Relaxed structures from a DFT study of an O vacancy holding one H in amorphous InGaZnO4

They can include metastable forms and reference structures, such as a clean host or a free molecule. Learned potentials proposed many of the starting structures, and made any amorphous part.

A periodic cell (Ga24HIn24O95Zn24, charge +1), relaxed in r2SCAN:
168
Lattice="12.9591 0 0 0 12.9591 0 0 0 12.9591" pbc="T T T"
O 7.538 0.511 0.15
O 3.324 5.796 0.121
Zn 1.176 10.114 0.099
O 10.408 0.638 0.282
In 5.362 6.209 0.371
Zn 11.24 9.781 0.524
In 10.292 2.668 0.592
Zn 8.709 8.263 0.787
In 12.023 6.955 0.911
Zn 11.847 12.589 0.918
O 0.465 0.793 1.05
O 2.819 9.763 1.044
O 7.612 6.742 1.231
O 9.637 4.5 1.295
O 12.667 10.89 1.277
In 2.552 4.369 1.406
O 6.563 2.584 1.54
O 10.43 8.328 1.541
In 4.417 11.066 1.517
O 6.116 9.568 1.646
O 3.503 12.921 1.563
O 8.934 11.417 1.67
Ga 7.074 0.868 1.919
Zn 1.691 12.473 1.962
O 3.824 2.92 2.098
O 5.123 5.287 2.194
O 0.814 7.301 2.164
Ga 7.349 10.807 2.325
O 6.184 12.28 2.429
O 11.224 2.661 2.536
In 2.296 8.626 2.649
Ga 5.478 3.519 2.672
Ga 3.575 1.294 2.839
O 11.542 6.046 2.883
Ga 7.794 6.336 3.028
O 4.084 7.678 3.045
O 8.508 1.006 3.082
O 11.691 12.531 3.052
In 12.738 1.493 3.164
O 1.495 4.524 3.157
Ga 12.585 10.879 3.213
Zn 9.789 12.439 3.203
In 10.271 4.353 3.319
O 1.452 11.081 3.283
Ga 0.405 5.984 3.353
O 1.845 1.114 3.487
Zn 10.602 7.944 3.632
O 8.216 4.665 3.69
O 4.204 10.683 3.734
In 5.5 9.008 3.845
Ga 4.671 6.05 3.87
O 7.376 10.007 3.943
O 5.011 1.321 4.027
O 11.854 9.421 3.979
O 6.349 6.904 4.077
O 8.798 7.438 4.138
O 5.347 4.153 4.437
Zn 5.108 12.33 4.422
O 1.91 8.867 4.686
Ga 2.44 10.747 4.948
In 8.037 1.059 5.056
O 9.451 12.062 5.133
O 12.862 1.275 5.219
O 0.521 6.167 5.166
O 10.947 4.159 5.335
Zn 7.183 4.469 5.287
O 3.502 6.071 5.309
O 3.087 12.525 5.375
Ga 1.779 1.038 5.456
Zn 8.112 10.707 5.531
In 1.987 4.583 5.605
O 11.147 7.314 5.611
Ga 7.475 7.674 5.574
O 6.716 12.43 5.679
O 2.766 2.613 5.799
In 12.868 8.909 5.798
In 4.848 2.546 5.894
Ga 11.858 5.634 5.942
O 5.919 8.689 5.944
O 0.645 10.934 5.895
O 7.018 2.645 6.007
H 0.39 3.738 5.965
Zn 11.98 2.654 6.178
In 2.956 7.902 6.289
O 8.588 8.985 6.501
O 9.433 1.446 6.587
O 7.158 6.014 6.566
O 3.428 10.049 6.582
Ga 9.924 12.623 6.846
Ga 10.178 8.102 6.962
O 1.428 0.333 7.292
O 1.153 8.074 7.282
O 11.371 9.449 7.278
Ga 0.131 11.899 7.324
O 4.756 0.975 7.4
In 3.405 12.091 7.44
O 4.862 4.199 7.474
Ga 6.347 12.777 7.47
Ga 5.547 5.925 7.557
Zn 8.084 2.407 7.69
O 2.075 5.151 7.717
O 12.14 5.528 7.748
O 11.509 12.737 7.683
O 4.344 7.319 7.875
In 5.27 9.389 7.873
O 8.66 11.744 7.936
O 5.346 11.433 8.12
O 12.495 2.478 8.177
O 9.635 6.924 8.244
Zn 8.494 9.848 8.398
Zn 8.227 5.676 8.52
Ga 3.367 4.243 8.595
In 0.808 6.6 8.641
O 7.094 0.982 8.673
Zn 1.428 1.709 8.665
O 8.377 3.811 8.89
Ga 12.176 4.114 8.884
O 0.141 11.07 9.042
O 6.96 9.025 9.113
Zn 11.894 9.574 9.127
Zn 11.622 0.999 9.225
O 6.366 6.036 9.236
O 3.011 2.571 9.253
O 2.752 12.314 9.379
In 4.921 1.552 9.504
Zn 8.529 0.016 9.575
O 4.086 9.415 9.717
O 12.295 7.745 9.833
O 9.921 9.357 9.835
O 9.885 1.389 9.863
O 10.817 4.383 10.12
O 3.919 5.192 10.143
In 4.043 7.406 10.097
Ga 9.407 3.132 10.247
O 0.439 4.699 10.167
In 10.337 7.123 10.222
Ga 1.139 12.032 10.222
O 0.379 0.816 10.404
O 2.006 7.063 10.395
Zn 7.072 7.65 10.415
Zn 5.922 4.621 10.48
O 5.934 2.765 10.786
In 3.893 11.177 10.776
O 5.006 12.938 10.758
O 8.499 6.455 10.854
Ga 9.091 10.2 11.222
O 8.207 11.858 11.156
In 2.191 5.095 11.436
Zn 0.535 7.661 11.424
Ga 12.05 4.818 11.638
O 5.467 7.619 11.748
O 1.866 11.252 11.687
Zn 6.377 12.494 11.907
O 8.815 3.224 11.99
In 0.657 1.89 12.245
O 10.792 6.184 12.208
O 7.996 9.086 12.198
O 10.342 10.984 12.329
O 11.955 3.121 12.355
O 6.569 4.841 12.369
Zn 6.818 2.796 12.498
O 5.192 10.961 12.469
O 2.046 3.326 12.582
O 0.398 5.846 12.56
Zn 6.065 9.27 12.615
In 8.641 5.358 12.652
O 12.755 8.719 12.747
Ga 9.098 12.365 12.92

A periodic cell (Ga24HIn24O95Zn24, charge +1), relaxed in HSE06:
168
Lattice="12.9591 0 0 0 12.9591 0 0 0 12.9591" pbc="T T T"
O 7.53 0.5 0.157
O 10.418 0.641 0.242
O 3.284 5.686 0.182
Zn 1.211 10.182 0.176
In 5.304 6.143 0.337
Zn 11.312 9.837 0.535
In 10.271 2.661 0.566
Zn 8.766 8.274 0.767
In 12.041 6.955 0.909
O 0.487 0.959 1.088
O 2.796 9.693 1.146
Zn 11.856 12.748 1.11
O 7.691 6.761 1.225
In 2.397 4.196 1.278
O 9.59 4.466 1.268
O 12.694 10.993 1.273
O 6.512 2.561 1.524
O 10.486 8.355 1.52
In 4.362 11.049 1.551
O 3.511 12.935 1.565
O 6.081 9.594 1.681
O 8.903 11.456 1.694
Ga 7.067 0.864 1.923
O 3.817 3.024 2.145
O 0.926 6.987 2.139
Zn 1.672 12.611 2.061
O 5.325 5.369 2.218
Ga 7.326 10.832 2.339
O 6.158 12.292 2.437
O 11.112 2.602 2.539
Ga 5.514 3.585 2.649
In 2.271 8.432 2.648
O 0.931 4.027 2.706
Ga 3.664 1.335 2.803
O 11.472 6.027 2.837
Ga 7.788 6.362 3.019
O 8.467 1.022 3.112
In 0.012 2.002 3.067
O 4.101 7.66 3.121
O 11.691 12.568 3.102
Ga 0.3 5.681 3.24
Ga 12.582 10.949 3.226
Zn 9.811 12.507 3.229
In 10.214 4.321 3.289
O 1.435 11.186 3.324
O 1.947 1.19 3.462
Zn 10.624 7.95 3.611
O 8.203 4.69 3.692
O 4.21 10.696 3.757
Ga 4.722 6.045 3.907
In 5.498 9.028 3.872
O 11.906 9.424 3.943
O 7.369 10.011 3.944
O 5.049 1.349 4.029
O 6.376 6.941 4.112
O 8.823 7.436 4.144
O 5.354 4.178 4.432
Zn 5.117 12.349 4.422
O 1.901 8.873 4.641
Ga 2.452 10.756 4.9
O 0.573 5.904 5.011
In 8.012 1.06 5.073
O 12.95 1.449 5.077
O 9.436 12.062 5.149
O 11.008 4.139 5.278
Zn 7.19 4.481 5.296
O 3.483 6.061 5.311
Ga 1.805 1.065 5.415
O 3.092 12.54 5.378
Zn 8.149 10.675 5.517
O 11.239 7.293 5.592
Ga 7.496 7.681 5.577
O 6.708 12.45 5.691
O 2.799 2.647 5.779
In 12.876 8.952 5.776
In 4.862 2.557 5.891
In 2.03 4.595 5.874
Ga 11.914 5.6 5.91
O 0.675 10.928 5.931
O 7.006 2.659 6.015
O 5.957 8.72 5.962
Zn 11.997 2.636 6.185
H 0.449 3.739 6.25
In 2.971 7.925 6.25
O 8.64 8.953 6.501
O 9.391 1.433 6.599
O 7.162 6.025 6.579
O 3.417 10.033 6.554
Ga 10.227 8.049 6.938
Ga 9.904 12.621 6.852
O 1.135 7.952 7.166
O 1.416 0.363 7.258
O 11.39 9.412 7.274
Ga 0.138 11.919 7.323
O 4.741 0.992 7.409
In 3.383 12.08 7.417
O 4.848 4.231 7.482
Ga 6.303 12.79 7.461
Ga 5.557 5.946 7.569
O 11.521 12.779 7.618
Zn 8.055 2.393 7.709
O 12.174 5.544 7.722
O 2.129 5.199 7.873
O 4.349 7.335 7.863
In 5.282 9.392 7.876
O 8.706 11.714 7.967
O 5.312 11.431 8.081
O 12.481 2.482 8.209
O 9.67 6.911 8.248
Zn 8.511 9.81 8.386
Zn 8.235 5.684 8.53
O 7.077 0.952 8.675
Zn 1.424 1.715 8.654
Ga 3.427 4.238 8.686
In 0.788 6.645 8.676
O 8.372 3.812 8.888
Ga 12.177 4.137 8.867
O 0.098 11.097 9.042
O 6.961 9.018 9.113
Zn 11.846 9.603 9.13
Zn 11.602 0.989 9.208
O 6.369 6.046 9.244
O 3.024 2.555 9.252
O 2.734 12.272 9.351
In 4.911 1.518 9.522
Zn 8.517 12.95 9.581
O 4.103 9.413 9.714
O 9.869 1.383 9.849
O 12.292 7.78 9.86
O 9.904 9.346 9.861
O 10.815 4.377 10.1
In 4.042 7.416 10.083
Ga 9.409 3.128 10.233
O 0.416 4.75 10.152
O 3.939 5.216 10.207
In 10.331 7.142 10.229
Ga 1.136 12.011 10.219
O 0.37 0.787 10.394
O 2.011 7.097 10.409
Zn 5.955 4.614 10.479
Zn 7.065 7.663 10.451
O 5.909 2.756 10.774
In 3.884 11.163 10.772
O 5.002 12.903 10.759
O 8.505 6.458 10.858
Ga 9.048 10.188 11.237
O 8.187 11.848 11.172
In 2.165 5.13 11.42
Zn 0.528 7.691 11.448
Ga 12.031 4.832 11.618
O 1.875 11.214 11.664
O 5.42 7.598 11.776
Zn 6.357 12.446 11.94
O 8.805 3.227 11.965
In 0.594 1.877 12.189
O 10.8 6.205 12.197
O 7.956 9.062 12.195
O 11.937 3.142 12.348
O 10.29 10.939 12.349
O 2.038 3.268 12.411
O 6.572 4.834 12.367
Zn 6.826 2.776 12.48
O 0.39 5.842 12.535
O 5.135 10.933 12.495
In 8.628 5.364 12.653
Zn 6.032 9.246 12.672
O 12.834 8.712 12.848
Ga 9.108 12.356 12.938
